Relaxed surfaces of SeTe2Be3 (Cmc21)

Miller indices refer to the conventional cell with roughly a = 11.6 Å, b = 6.7 Å, c = 6.4 Å. A slab's termination, or an adsorbate's site, needn't be the most stable one. Unless it was free, the lattice is the bulk crystal's, which may come from another functional.

A (100) slab (12 Be, 4 Se and 8 Te atoms), relaxed in r2SCAN:
24
Lattice="6.3632 0 0 0 6.6693 0 0 0 23.842" pbc="T T F"
Te 3.167 2.135 6.944
Te 6.349 4.534 6.944
Be 5.404 2.473 7.619
Be 2.222 4.196 7.619
Be 2.287 1.02 8.931
Be 5.469 5.65 8.931
Se 6.352 1.072 9.004
Se 3.17 5.597 9.004
Be 5.619 2.145 10.852
Te 3.18 2.196 10.904
Be 2.437 4.524 10.852
Te 6.362 4.473 10.904
Te 6.362 1.138 12.938
Te 3.18 5.531 12.938
Be 2.437 1.189 12.99
Be 5.619 5.48 12.99
Se 3.17 2.262 14.838
Se 6.352 4.407 14.838
Be 5.469 2.315 14.911
Be 2.287 4.354 14.911
Be 2.222 0.861 16.223
Be 5.404 5.808 16.223
Te 6.349 1.199 16.898
Te 3.167 5.47 16.898

A (110) slab (12 Be, 4 Se and 8 Te atoms), relaxed in r2SCAN:
24
Lattice="6.3632 0 0 0 6.6775 0 0 0 24.1043" pbc="T T F"
Te 6.341 3.833 7.023
Se 3.166 6.164 7.138
Be 2.194 4.333 7.644
Be 5.214 5.807 7.605
Be 2.449 0.459 8.99
Te 0.012 0.551 9.113
Te 3.188 2.786 9.17
Be 5.634 2.883 9.177
Se 0.001 3.876 11.089
Be 5.627 5.992 11.095
Te 3.192 6.095 11.087
Be 2.279 3.832 11.216
Be 5.46 2.861 12.888
Te 0.01 0.598 13.017
Be 2.445 0.702 13.009
Se 3.183 2.817 13.015
Be 2.453 3.811 14.927
Te 0.006 3.908 14.934
Te 3.194 6.143 14.991
Be 5.631 6.235 15.115
Be 2.032 0.886 16.499
Be 5.375 2.361 16.461
Se 6.348 0.529 16.967
Te 3.159 2.861 17.081

A (010) slab (24 Be, 8 Se and 16 Te atoms), relaxed in r2SCAN:
48
Lattice="6.3632 0 0 0 11.5704 0 0 0 25.6226" pbc="T T F"
Te 3.113 3.871 7.047
Te 3.113 7.7 7.047
Se 3.125 0 7.135
Be 5.138 0 7.679
Be 5.303 3.98 7.772
Be 5.303 7.591 7.772
Be 2.505 1.822 8.217
Be 2.505 9.749 8.217
Te 0.022 1.922 8.292
Te 0.022 9.648 8.292
Be 2.361 5.785 8.354
Se 6.35 5.785 8.381
Se 3.169 5.785 10.495
Be 5.435 5.785 10.485
Te 3.181 1.905 10.587
Te 3.181 9.665 10.587
Be 5.609 1.819 10.666
Be 5.609 9.751 10.666
Be 2.444 3.983 11.601
Be 2.444 7.588 11.601
Se -0.001 0 11.728
Te 0.008 3.891 11.691
Te 0.008 7.679 11.691
Be 2.283 0 11.817
Be 5.465 0 13.805
Se 3.181 0 13.894
Te 3.19 3.891 13.932
Te 3.19 7.679 13.932
Be 5.625 3.983 14.022
Be 5.625 7.588 14.022
Be 2.428 1.819 14.957
Te -0.001 1.905 15.036
Te -0.001 9.665 15.036
Be 2.428 9.751 14.957
Be 2.253 5.785 15.138
Se 6.351 5.785 15.127
Se 3.169 5.785 17.242
Te 3.204 1.922 17.331
Be 5.543 5.785 17.269
Te 3.204 9.648 17.331
Be 5.687 1.822 17.406
Be 5.687 9.749 17.406
Be 1.957 0 17.944
Be 2.121 3.98 17.85
Be 2.121 7.591 17.85
Se 6.307 0 18.487
Te 6.294 3.871 18.575
Te 6.294 7.7 18.575

A (310) slab (24 Be, 8 Se and 16 Te atoms), relaxed in r2SCAN:
48
Lattice="6.3632 0 0 0 11.5563 0 0 0 25.6628" pbc="T T F"
Te 6.273 10.576 7.004
Te 6.291 2.941 7.059
Se 6.326 6.704 7.213
Be 2.103 10.592 7.655
Be 2.118 3.041 7.783
Be 1.979 6.622 7.812
Be 5.539 4.921 8.248
Be 5.69 8.556 8.234
Se 3.168 4.864 8.332
Te 3.205 8.608 8.307
Te 3.202 1.002 8.364
Be 5.689 0.965 8.366
Be 2.421 4.829 10.493
Se 6.357 0.934 10.559
Te 6.355 4.814 10.569
Te 6.362 8.705 10.604
Be 2.26 0.871 10.672
Be 2.427 8.785 10.676
Be 5.626 2.761 11.627
Be 5.463 10.721 11.618
Te 3.189 2.873 11.709
Se 3.18 10.641 11.673
Te 3.188 6.748 11.77
Be 5.627 6.748 11.859
Be 2.445 10.61 13.804
Te 0.006 10.61 13.893
Te 0.008 2.929 13.954
Be 2.444 3.041 14.036
Be 2.282 6.637 14.045
Se 6.362 6.717 13.99
Be 5.442 4.93 14.991
Be 5.609 8.573 14.987
Te 3.173 0.987 15.094
Se 3.175 4.868 15.104
Te 3.181 8.653 15.059
Be 5.603 0.973 15.17
Se 6.35 0.938 17.331
Te 0.02 4.8 17.299
Be 2.507 4.836 17.297
Be 2.357 0.881 17.415
Te 0.023 8.75 17.356
Be 2.508 8.802 17.429
Be 5.3 2.761 17.88
Be 5.161 10.736 17.851
Be 5.284 6.766 18.008
Se 3.144 10.654 18.45
Te 3.109 2.861 18.603
Te 3.091 6.782 18.659

A (100) slab (18 Be, 6 Se and 12 Te atoms), relaxed in r2SCAN with the first 16 atoms held:
36
Lattice="6.3632 0 0 0 6.6693 0 0 0 29.6272" pbc="T T F"
Te 3.149 2.209 10.927
Te 6.33 4.461 10.927
Te 6.33 1.126 12.915
Te 3.149 5.543 12.915
Be 2.397 1.185 13.001
Be 5.579 5.484 13.001
Se 3.138 2.267 14.814
Be 5.414 2.347 14.814
Be 2.233 4.323 14.814
Se 6.319 4.402 14.814
Be 2.397 1.185 16.626
Be 5.579 5.484 16.626
Te 6.33 1.126 16.712
Te 3.149 5.543 16.712
Te 3.149 2.209 18.7
Te 6.33 4.461 18.7
Te 3.137 2.137 6.953
Te 6.318 4.532 6.953
Be 5.375 2.469 7.624
Be 2.193 4.2 7.624
Be 2.261 1.028 8.947
Be 5.443 5.642 8.947
Se 6.324 1.067 9.007
Se 3.143 5.602 9.007
Be 5.581 2.145 10.845
Be 2.399 4.524 10.845
Be 5.581 2.145 18.782
Be 2.399 4.524 18.782
Se 6.324 1.067 20.62
Se 3.143 5.602 20.62
Be 2.261 1.028 20.68
Be 5.443 5.642 20.68
Be 5.375 2.469 22.003
Be 2.193 4.2 22.003
Te 3.137 2.137 22.674
Te 6.318 4.532 22.674
